Relaxed surfaces of CaB2O4 (Pbcn)

Miller indices refer to the conventional cell with roughly a = 11.6 Å, b = 4.3 Å, c = 6.2 Å. A slab's termination, or an adsorbate's site, needn't be the most stable one. Unless it was free, the lattice is the bulk crystal's, which may come from another functional.

A (001) slab (16 B, 8 Ca and 32 O atoms), relaxed in PBEsol:
56
Lattice="4.2877 0 0 0 11.5476 0 0 0 26.2766" pbc="T T F"
B 1.619 7.964 7.736
O 3.015 8.176 7.746
O 0.871 9.146 7.746
B 3.762 9.357 7.736
O 1.213 6.703 7.778
O 3.357 10.618 7.778
Ca 3.461 5.882 8.521
Ca 1.317 11.439 8.521
O 0.566 2.371 8.667
O 2.71 3.403 8.667
B 3.481 2.28 9.005
B 1.337 3.494 9.005
O 3.015 1.173 9.567
O 0.871 4.601 9.567
O 3.358 6.77 10.584
O 1.214 10.551 10.584
B 2.918 7.998 10.849
B 0.774 9.323 10.849
O 1.532 8.166 11.01
O 3.676 9.156 11.01
Ca 3.117 0.062 11.596
Ca 0.973 5.711 11.596
O 3.62 2.393 12.339
O 1.476 3.381 12.339
B 0.722 2.215 12.44
B 2.866 3.559 12.44
O 1.156 0.966 12.582
O 3.3 4.808 12.582
O 0.988 6.74 13.695
O 3.132 10.582 13.695
B 1.422 7.989 13.836
B 3.566 9.332 13.836
O 2.812 8.167 13.937
O 0.668 9.154 13.937
Ca 3.314 5.836 14.68
Ca 1.171 11.485 14.68
O 0.612 2.392 15.267
O 2.756 3.382 15.267
B 3.514 2.224 15.428
B 1.37 3.549 15.428
O 3.073 0.996 15.693
O 0.93 4.777 15.693
O 3.417 6.946 16.71
O 1.273 10.375 16.71
B 2.95 8.053 17.271
B 0.806 9.268 17.271
O 1.578 8.144 17.61
O 3.721 9.177 17.61
Ca 2.971 0.108 17.755
Ca 0.827 5.666 17.755
O 0.931 0.929 18.498
B 0.525 2.191 18.541
O 3.417 2.402 18.53
O 1.273 3.372 18.53
B 2.669 3.583 18.541
O 3.075 4.845 18.498

A (310) slab (32 B, 16 Ca and 64 O atoms), relaxed in PBEsol:
112
Lattice="6.1831 0 0 0 17.2859 0 0 0 26.5779" pbc="T T F"
O 1.939 6.581 7.47
O 1.153 15.224 7.47
O 4.996 1.045 8.497
Ca 1.384 4.678 8.522
B 2.038 7.331 8.529
O 4.279 9.688 8.497
Ca 1.707 13.321 8.522
B 1.053 15.974 8.529
B 0.211 1.181 8.617
B 2.881 9.824 8.617
O 1.035 0.087 8.695
O 2.057 8.73 8.695
O 0.671 2.417 8.924
O 2.421 11.06 8.924
O 5.008 7.469 8.963
O 4.266 16.112 8.963
O 5.487 5.127 9.205
O 3.788 13.77 9.205
B 4.272 0.152 9.33
B 5.003 8.795 9.33
B 5.232 6.331 9.725
B 4.042 14.974 9.725
O 1.953 6.606 9.787
O 1.138 15.249 9.787
Ca 4.786 3.035 9.912
Ca 4.489 11.678 9.912
O 2.668 3.89 10.307
O 0.424 12.533 10.307
O 3.708 0.708 10.423
O 5.567 9.351 10.423
Ca 1.67 1.353 11.144
O 5.144 6.571 11.126
B 2.267 6.838 11.098
Ca 1.421 9.996 11.144
O 4.13 15.214 11.126
B 0.825 15.481 11.098
B 2.435 4.365 11.532
B 0.657 13.008 11.532
O 2.522 8.002 11.698
O 0.57 16.645 11.698
O 5.328 4.336 11.864
O 2.235 5.683 11.929
O 3.947 12.978 11.864
O 0.856 14.326 11.929
O 5.73 2.057 11.97
O 3.545 10.699 11.97
B 5.404 5.694 12.18
B 3.87 14.337 12.18
Ca 4.6 8.578 12.496
Ca 4.674 17.221 12.496
B 5.526 3.191 12.645
O 2.341 3.406 12.561
B 3.748 11.834 12.645
O 0.75 12.048 12.561
O 2.584 0.586 13.197
O 0.508 9.229 13.197
O 5.676 6.199 13.381
O 3.599 14.842 13.381
B 2.435 3.594 13.933
B 0.657 12.237 13.933
O 5.433 3.38 14.017
O 3.842 12.023 14.017
Ca 1.583 6.85 14.082
Ca 1.509 15.493 14.082
B 2.313 1.091 14.398
B 0.779 9.734 14.398
O 5.327 1.102 14.649
O 2.638 4.729 14.608
O 3.948 9.745 14.649
O 0.453 13.372 14.608
O 2.236 2.45 14.714
O 0.856 11.093 14.714
O 3.661 7.427 14.88
O 5.613 16.07 14.88
B 5.526 2.42 15.046
B 3.748 11.063 15.046
Ca 4.762 5.432 15.434
Ca 4.513 14.075 15.434
O 2.053 0.214 15.452
B 3.917 8.59 15.479
O 1.039 8.857 15.452
B 5.358 17.233 15.479
O 0.616 6.077 16.155
O 2.475 14.72 16.155
O 5.759 2.895 16.271
O 3.516 11.538 16.271
Ca 1.694 3.75 16.666
Ca 1.397 12.393 16.666
O 5.045 0.179 16.79
O 4.23 8.822 16.79
B 2.141 0.454 16.853
B 0.951 9.097 16.853
B 1.18 6.634 17.248
B 1.911 15.277 17.248
O 2.395 1.659 17.373
O 0.696 10.301 17.373
O 1.175 7.96 17.615
O 1.917 16.603 17.615
O 3.762 4.369 17.654
O 5.513 13.012 17.654
O 4.127 6.699 17.883
O 5.148 15.342 17.883
B 3.302 5.604 17.961
B 4.145 8.098 18.049
B 5.973 14.247 17.961
B 5.13 16.741 18.049
Ca 4.476 2.108 18.056
O 1.904 5.741 18.081
Ca 4.799 10.751 18.056
O 1.187 14.384 18.081
O 5.03 0.204 19.108
O 4.244 8.847 19.108

A (101) slab (16 B, 8 Ca and 32 O atoms), relaxed in PBEsol:
56
Lattice="4.2877 0 0 0 13.0987 0 0 0 25.969" pbc="T T F"
O 2.707 6.646 7.503
B 1.372 6.95 7.782
O 0.947 8.191 7.933
O 0.57 5.791 7.972
B 3.485 5.864 8.303
O 3.114 2.464 8.649
Ca 1.171 3.678 8.963
Ca 0.983 9.919 9.133
B 3.532 1.402 9.295
O 3.067 5.113 9.347
O 0.642 1.252 9.471
B 1.397 0.145 9.815
O 2.783 0.364 9.9
O 0.951 12.015 10.104
O 3.231 9.779 10.166
B 2.833 8.643 10.766
O 1.447 8.509 10.905
O 1.162 3.734 11.24
O 3.591 7.591 11.233
B 0.687 7.455 11.417
Ca 3.095 5.118 11.587
Ca 3.349 11.713 11.573
B 0.719 2.749 12.007
O 1.124 6.381 12.046
O 3.617 2.657 12.208
B 2.862 1.581 12.662
O 1.471 1.791 12.699
O 0.988 11.284 12.892
O 3.3 0.391 13.077
O 2.817 9.884 13.27
B 1.426 10.093 13.307
O 0.67 9.017 13.761
O 3.163 5.294 13.923
B 3.568 8.926 13.962
Ca 1.193 6.556 14.382
Ca 0.938 13.061 14.396
B 3.6 4.219 14.552
O 0.697 4.084 14.736
O 3.126 7.941 14.729
O 2.841 3.166 15.064
B 1.454 3.032 15.203
O 1.057 1.895 15.803
O 3.336 12.759 15.865
O 1.505 11.31 16.069
B 2.891 11.53 16.154
O 3.645 10.423 16.498
O 1.221 6.561 16.622
B 0.756 10.273 16.674
Ca 3.305 1.755 16.836
Ca 3.117 7.997 17.006
O 1.174 9.211 17.32
B 0.802 5.811 17.666
O 3.341 3.484 18.036
O 3.718 5.884 17.997
B 2.915 4.725 18.187
O 1.58 5.028 18.466

A (010) slab (24 B, 12 Ca and 48 O atoms), relaxed in PBEsol:
84
Lattice="6.1831 0 0 0 11.5476 0 0 0 26.5796" pbc="T T F"
O 1.654 2.532 7.528
O 1.438 9.015 7.528
O 0.331 4.618 7.787
O 2.76 6.93 7.787
O 3.508 1.083 7.947
B 2.998 2.304 7.903
B 0.094 9.243 7.903
O 5.767 10.465 7.947
Ca 1.546 0 8.106
B 0.951 3.556 8.226
Ca 4.637 5.774 8.197
B 2.14 7.992 8.226
O 3.669 3.467 8.364
O 5.606 8.081 8.364
Ca 4.637 0 9.687
O 1.023 3.404 9.666
O 2.069 8.144 9.666
B 3.771 3.593 9.756
B 5.504 7.955 9.756
O 0.521 1.036 9.887
O 2.571 10.512 9.887
O 3.689 4.831 10.252
Ca 1.546 5.774 10.277
O 5.586 6.717 10.252
B 0.783 2.246 10.385
B 2.308 9.301 10.385
O 3.953 2.404 10.465
O 5.322 9.144 10.465
O 0.872 2.367 11.789
O 2.219 9.18 11.789
B 3.861 2.198 11.855
B 5.414 9.35 11.855
O 0.57 4.77 12.152
Ca 4.637 5.774 12.193
O 2.521 6.778 12.152
O 3.626 0.972 12.297
O 5.649 10.576 12.297
Ca 1.546 0 12.386
O 4.041 3.346 12.631
B 0.773 3.519 12.566
B 2.318 8.029 12.566
O 5.234 8.202 12.631
O 0.95 3.346 13.948
O 2.142 8.202 13.948
B 3.865 3.519 14.014
B 5.41 8.029 14.014
Ca 4.637 0 14.194
O 0.534 0.972 14.282
O 2.557 10.576 14.282
O 3.662 4.77 14.428
Ca 1.546 5.774 14.386
O 5.613 6.778 14.428
B 0.77 2.198 14.724
B 2.322 9.35 14.724
O 3.964 2.367 14.791
O 5.311 9.18 14.791
O 0.861 2.404 16.114
O 2.23 9.144 16.114
B 3.875 2.246 16.195
B 5.4 9.301 16.195
O 0.597 4.831 16.328
Ca 4.637 5.774 16.303
O 2.494 6.717 16.328
O 3.613 1.036 16.693
O 5.662 10.512 16.693
B 0.679 3.593 16.824
B 2.412 7.955 16.824
Ca 1.546 0 16.892
O 4.114 3.404 16.914
O 5.161 8.144 16.914
O 0.577 3.467 18.216
O 2.514 8.081 18.216
B 4.043 3.556 18.353
Ca 1.546 5.774 18.383
B 5.232 7.992 18.353
Ca 4.637 0 18.474
O 0.416 1.083 18.633
O 2.675 10.465 18.633
B 6.09 2.304 18.677
B 3.185 9.243 18.677
O 3.423 4.618 18.793
O 5.852 6.93 18.793
O 4.745 2.532 19.052
O 4.529 9.015 19.052

A (110) slab (24 B, 12 Ca and 48 O atoms), relaxed in PBEsol:
84
Lattice="6.1831 0 0 0 12.3179 0 0 0 25.9852" pbc="T T F"
O 4.928 2.499 7.778
O 0.453 4.163 7.803
O 4.347 8.658 7.778
O 2.639 10.322 7.803
B 0.098 2.904 7.97
B 2.994 9.063 7.97
Ca 4.633 4.996 8.279
Ca 4.641 11.155 8.279
O 2.638 5.842 8.38
O 0.454 12.001 8.38
O 0.987 2.046 8.609
O 2.105 8.204 8.609
B 4.143 2.265 8.92
B 5.132 8.424 8.92
B 0.827 0.743 9.058
B 2.265 6.902 9.058
O 3.926 0.92 9.213
O 5.349 7.079 9.213
O 3.701 3.288 9.657
O 5.573 9.447 9.657
Ca 1.591 4.23 9.977
Ca 1.5 10.389 9.977
O 1.159 0.53 10.424
O 1.932 6.689 10.424
B 3.783 0.323 10.48
O 5.616 5.155 10.482
B 5.492 6.482 10.48
O 3.659 11.313 10.482
B 0.86 1.341 11.506
O 0.543 2.634 11.496
B 2.232 7.5 11.506
O 2.549 8.793 11.496
O 3.938 1.171 11.571
O 5.336 7.33 11.571
Ca 4.649 3.572 11.919
Ca 4.626 9.731 11.919
O 2.549 4.507 12.197
O 0.543 10.666 12.197
O 0.943 0.702 12.76
O 2.149 6.86 12.76
B 3.852 0.84 12.941
B 5.423 6.999 12.941
B 2.331 5.508 13.044
B 0.76 11.667 13.044
O 5.24 5.647 13.226
O 4.034 11.805 13.226
O 3.634 1.841 13.789
O 5.64 8 13.789
Ca 1.535 2.776 14.066
Ca 1.557 8.935 14.066
O 2.245 5.177 14.414
O 0.847 11.336 14.414
O 5.64 3.714 14.489
B 5.323 5.007 14.48
O 3.635 9.873 14.489
B 3.951 11.166 14.48
O 0.567 1.194 15.503
B 2.4 6.025 15.505
O 2.525 7.352 15.503
B 0.691 12.184 15.505
O 5.024 5.818 15.561
O 4.251 11.977 15.561
Ca 4.592 2.118 16.008
Ca 4.683 8.277 16.008
O 2.482 3.06 16.328
O 0.61 9.219 16.328
O 2.258 5.428 16.772
O 0.834 11.587 16.772
B 5.357 5.605 16.927
B 3.918 11.764 16.927
B 2.04 4.083 17.065
B 1.052 10.242 17.065
O 5.197 4.303 17.376
O 4.078 10.461 17.376
O 3.545 0.506 17.605
O 5.729 6.665 17.605
Ca 1.55 1.352 17.707
Ca 1.542 7.511 17.707
B 6.085 3.444 18.015
B 3.189 9.603 18.015
O 5.73 2.185 18.183
O 1.255 3.849 18.207
O 3.544 8.344 18.183
O 1.837 10.008 18.207

A (210) slab (32 B, 16 Ca and 64 O atoms), relaxed in PBEsol:
112
Lattice="6.1831 0 0 0 14.3834 0 0 0 29.4982" pbc="T T F"
O 1.045 12.518 7.505
O 4.887 1.575 7.824
O 0.887 0.522 7.956
B 0.121 1.645 8.039
B 0.926 13.567 8.274
O 0.587 2.836 8.433
B 4.165 0.931 8.844
O 4.111 13.942 8.779
Ca 4.723 3.669 8.951
Ca 1.768 11.123 9.001
O 2.766 4.64 9.323
O 4.444 7.681 9.598
O 3.826 11.733 9.596
O 1.007 13.259 9.718
O 3.677 1.714 9.838
B 3.059 7.883 9.773
O 2.593 9.132 9.801
B 4.025 13.036 9.805
O 2.236 6.86 10.191
B 2.39 5.475 10.259
Ca 1.659 2.659 10.427
O 5.345 5.667 10.477
B 5.192 7.042 10.613
Ca 4.613 9.949 10.694
O 0.578 10.716 10.985
B 0.818 13.823 10.952
O 5.623 3.441 11.132
O 4.158 13.594 11.108
O 0.583 0.708 11.291
B 5.481 4.711 11.502
O 2.01 4.918 11.511
O 5.649 7.793 11.621
Ca 4.684 1.457 12.007
B 0.804 11.518 12.035
O 0.947 12.897 12.054
Ca 1.512 8.574 12.243
O 4.076 11.58 12.328
B 3.948 12.972 12.335
O 2.626 2.349 12.583
O 5.332 5.199 12.803
B 2.272 5.395 12.779
O 3.644 9.373 12.892
O 2.57 6.646 13.14
B 3.856 10.624 13.324
O 0.96 10.843 13.266
O 3.675 13.722 13.399
B 2.365 3.052 13.671
O 2.174 4.434 13.805
Ca 4.639 7.409 13.824
Ca 1.557 0.056 13.945
O 5.307 3.113 13.928
B 5.439 4.494 14.017
O 0.558 8.203 14.382
O 5.672 0.886 14.547
O 3.955 11.092 14.62
B 0.762 11.297 14.57
B 5.421 2.132 14.928
O 2.228 2.337 14.878
O 0.512 12.543 14.952
O 5.626 5.226 15.117
B 0.744 8.936 15.481
O 0.876 10.316 15.57
Ca 4.626 13.373 15.553
Ca 1.545 6.021 15.674
O 4.009 8.995 15.693
B 3.819 10.377 15.827
O 2.509 14.09 16.099
O 5.224 2.586 16.233
B 2.328 2.805 16.174
O 3.613 6.783 16.359
O 2.539 4.056 16.606
B 3.911 8.034 16.72
O 0.852 8.23 16.695
O 3.558 11.08 16.915
B 2.235 0.457 17.163
O 2.107 1.85 17.17
Ca 4.671 4.855 17.255
O 5.236 0.532 17.445
B 5.379 1.911 17.464
Ca 1.499 11.973 17.491
O 0.534 5.636 17.878
O 4.173 8.511 17.987
B 0.702 8.718 17.996
O 5.6 12.721 18.207
O 0.56 9.988 18.366
O 2.025 14.218 18.39
O 5.605 2.713 18.513
B 5.365 13.99 18.547
Ca 1.57 3.48 18.804
B 0.991 6.387 18.885
O 0.838 7.762 19.021
Ca 4.524 10.77 19.071
B 3.793 7.954 19.239
O 3.947 6.569 19.308
B 2.158 0.393 19.693
O 3.59 4.297 19.698
B 3.124 5.546 19.725
O 2.506 11.715 19.661
O 5.176 0.17 19.78
O 2.357 1.696 19.902
O 1.739 5.748 19.9
O 3.418 8.789 20.175
Ca 4.415 2.306 20.498
Ca 1.46 9.76 20.547
B 2.018 12.498 20.654
O 2.072 13.87 20.719
O 5.596 10.594 21.066
B 5.258 14.246 21.224
B 6.062 11.784 21.459
O 5.296 12.907 21.542
O 1.296 11.854 21.674
O 5.138 0.911 21.994

A (120) slab (40 B, 20 Ca and 80 O atoms), relaxed in PBEsol with the first 54 atoms held:
140
Lattice="6.1831 0 0 0 23.4898 0 0 0 26.1195" pbc="T T F"
B 3.874 1.265 11.027
O 0.555 11.755 11.032
Ca 1.546 22.49 11.066
O 0.93 14.168 11.156
O 3.646 23.462 11.232
B 3.874 14.323 11.271
O 0.555 3.748 11.726
B 0.782 12.887 11.687
O 4.022 13.042 11.802
B 0.782 2.456 11.93
Ca 4.637 4.72 11.892
O 3.646 15.455 11.926
O 4.022 2.27 11.982
O 2.162 18.872 12.029
O 2.537 5.687 12.086
Ca 1.546 16.422 12.12
B 5.401 18.686 12.081
O 2.162 8.1 12.21
B 5.401 8.255 12.325
O 5.628 17.394 12.286
B 2.31 6.819 12.74
O 2.537 21.169 12.78
O 5.253 6.974 12.856
Ca 4.637 22.141 12.946
O 5.628 9.387 12.98
O 5.253 19.691 13.036
B 2.31 19.877 12.984
B 3.874 12.618 13.135
O 0.93 12.804 13.083
O 0.555 23.108 13.14
Ca 1.546 10.354 13.174
O 0.93 2.032 13.264
O 3.646 11.326 13.34
B 3.874 2.187 13.379
B 0.782 0.751 13.794
O 0.555 15.101 13.833
O 4.022 0.906 13.91
O 3.646 3.319 14.034
B 0.782 13.809 14.038
Ca 4.637 16.073 14
O 2.162 6.736 14.137
O 4.022 13.623 14.09
Ca 1.546 4.286 14.228
B 5.401 6.55 14.189
O 2.537 17.04 14.193
O 2.162 19.453 14.318
O 5.628 5.258 14.394
B 5.401 19.608 14.433
B 2.31 18.173 14.848
O 2.537 9.033 14.887
O 5.253 18.328 14.964
B 2.31 7.741 15.092
Ca 4.637 10.005 15.054
O 5.628 20.741 15.088
O 2.827 6.868 7.757
O 0.491 4.713 7.856
O 4.915 3.109 8.005
Ca 4.6 5.611 8.048
O 1.403 8.854 8.014
B 0.094 3.494 8.188
B 0.058 8.968 8.433
B 2.146 7.726 8.458
O 5.604 7.724 8.661
O 5.716 10.144 8.717
O 1.71 13.671 8.944
O 2.601 22.022 8.907
O 0.437 0.326 9.04
O 0.923 2.713 8.981
Ca 1.537 11.129 9.046
O 4.377 20.452 9.041
O 3.527 12.14 9.088
Ca 4.658 22.891 9.103
B 4.13 2.985 9.169
B 2.995 20.801 9.213
B 3.056 13.365 9.254
O 0.297 15.641 9.446
B 0.745 1.472 9.59
O 4.026 1.691 9.692
O 3.598 4.087 9.709
B 0.935 14.548 9.76
O 2.064 7.513 9.895
O 3.791 14.403 9.872
O 2.165 19.961 9.93
Ca 1.532 5.052 10.009
B 5.475 7.325 9.996
Ca 4.633 16.701 10.111
O 5.51 6.013 10.238
O 2.583 17.569 10.158
B 5.128 20.357 10.228
O 2.548 9.778 10.629
B 2.35 18.779 10.627
Ca 4.628 10.818 10.652
O 5.234 19.065 10.74
O 5.611 21.464 10.803
O 5.295 8.344 10.923
B 2.281 8.491 10.856
O 0.997 1.462 10.991
O 5.186 7.544 15.128
O 0.888 0.662 15.196
B 3.902 0.515 15.263
O 0.572 11.031 15.317
O 0.949 13.43 15.379
B 3.833 13.717 15.493
Ca 1.555 21.678 15.468
O 3.636 22.718 15.49
O 0.673 2.993 15.882
B 1.056 12.138 15.892
O 3.6 14.927 15.962
Ca 1.55 15.795 16.009
B 0.708 1.68 16.124
Ca 4.651 3.954 16.11
O 4.119 1.493 16.224
O 4.018 12.535 16.19
O 2.392 18.093 16.248
O 2.585 4.918 16.41
O 2.158 7.315 16.427
B 5.249 17.947 16.36
B 5.438 7.534 16.53
O 5.886 16.854 16.673
B 3.188 11.694 16.906
B 3.127 19.13 16.865
B 2.053 6.021 16.95
Ca 1.526 9.604 17.016
O 2.656 20.355 17.032
O 5.26 6.293 17.139
O 5.746 8.68 17.08
O 1.806 12.043 17.078
Ca 4.646 21.366 17.074
O 3.583 10.473 17.213
O 4.474 18.824 17.175
O 0.467 22.351 17.403
O 0.579 1.282 17.459
B 6.125 0.038 17.687
B 4.037 1.28 17.662
B 6.089 5.511 17.931
O 4.78 0.152 18.106
Ca 1.583 3.395 18.071
O 1.268 5.896 18.114
O 5.692 4.293 18.263
O 3.356 2.137 18.363

A (102) slab (32 B, 16 Ca and 64 O atoms), relaxed in PBEsol with the first 34 atoms held:
112
Lattice="4.2877 0 0 0 23.9085 0 0 0 28.3699" pbc="T T F"
O 1.174 2.408 11.901
O 3.114 14.362 11.901
Ca 3.332 7.576 12.692
Ca 0.956 19.53 12.692
O 3.114 0.79 13.483
O 1.174 12.744 13.483
O 2.796 5.424 13.905
O 0.97 6.88 13.904
O 1.492 17.379 13.905
O 3.318 18.834 13.904
B 1.407 5.63 14.003
B 0.737 11.612 14.021
B 2.881 17.584 14.003
B 3.551 23.566 14.021
Ca 1.188 1.999 14.185
O 0.652 4.469 14.161
O 3.636 11.483 14.209
Ca 3.1 13.953 14.185
O 3.636 16.423 14.161
O 0.652 23.437 14.209
B 3.551 4.34 14.349
B 0.737 16.294 14.349
B 2.881 10.322 14.367
B 1.407 22.276 14.367
O 3.318 9.072 14.466
O 1.492 10.527 14.465
O 0.97 21.026 14.466
O 2.796 22.482 14.465
O 3.114 3.208 14.887
O 1.174 15.162 14.887
Ca 0.956 8.376 15.678
Ca 3.332 20.33 15.678
O 1.174 1.589 16.469
O 3.114 13.544 16.469
O 2.762 3.612 7.497
O 0.625 2.671 7.788
O 3.364 23.228 7.763
B 1.433 3.834 7.868
B 3.541 2.686 8.133
O 0.885 21.806 8.131
B 3.776 22.009 8.056
Ca 1.334 0.36 8.261
O 1.017 5.008 8.323
B 1.632 20.663 8.411
O 3.029 20.865 8.38
O 1.228 19.447 8.766
O 3.102 1.768 9.017
Ca 3.475 18.861 9.687
Ca 0.996 6.456 9.841
O 1.211 23.893 10.515
O 3.112 11.988 10.624
O 2.758 16.455 10.666
O 3.252 6.109 10.819
O 0.618 15.476 10.875
B 1.377 16.664 10.876
O 0.906 17.891 11.015
B 3.531 10.821 11.059
B 0.773 22.77 11.067
Ca 3.144 1.208 11.171
B 2.853 4.868 11.155
O 0.642 10.652 11.228
B 3.526 15.415 11.192
O 1.466 4.728 11.278
B 1.396 9.491 11.328
Ca 1.174 13.084 11.259
O 3.674 22.644 11.269
O 3.612 3.746 11.392
O 0.951 8.233 11.359
O 2.783 9.688 11.437
B 2.914 21.488 11.401
B 0.711 3.581 11.529
O 3.352 20.232 11.466
O 1.529 21.687 11.515
B 3.577 12.371 16.841
O 1.504 6.264 16.933
O 2.759 18.173 16.854
O 0.936 19.628 16.904
B 2.891 6.461 17.042
O 3.337 7.718 17.011
O 0.675 12.206 16.978
B 1.374 18.372 16.969
Ca 3.113 2.868 17.111
O 3.646 5.3 17.142
O 2.822 11.224 17.092
O 0.614 17.217 17.101
B 0.761 0.537 17.178
B 1.435 11.084 17.215
Ca 1.144 14.744 17.199
B 0.756 5.131 17.311
B 3.515 17.091 17.303
O 3.382 21.97 17.355
O 3.67 0.476 17.495
B 2.911 23.197 17.494
O 1.035 9.843 17.551
O 1.176 3.964 17.746
O 1.529 23.406 17.704
O 3.077 15.967 17.855
Ca 3.291 9.496 18.529
Ca 0.812 20.999 18.683
O 1.186 14.184 19.353
O 3.06 20.413 19.604
O 3.271 10.944 20.047
O 1.258 18.995 19.99
B 2.656 19.197 19.959
Ca 2.954 15.592 20.109
B 0.746 13.266 20.236
O 3.403 18.055 20.239
B 0.512 17.852 20.314
B 2.855 12.118 20.502
O 3.662 13.281 20.582
O 0.924 16.632 20.607
O 1.526 12.34 20.873
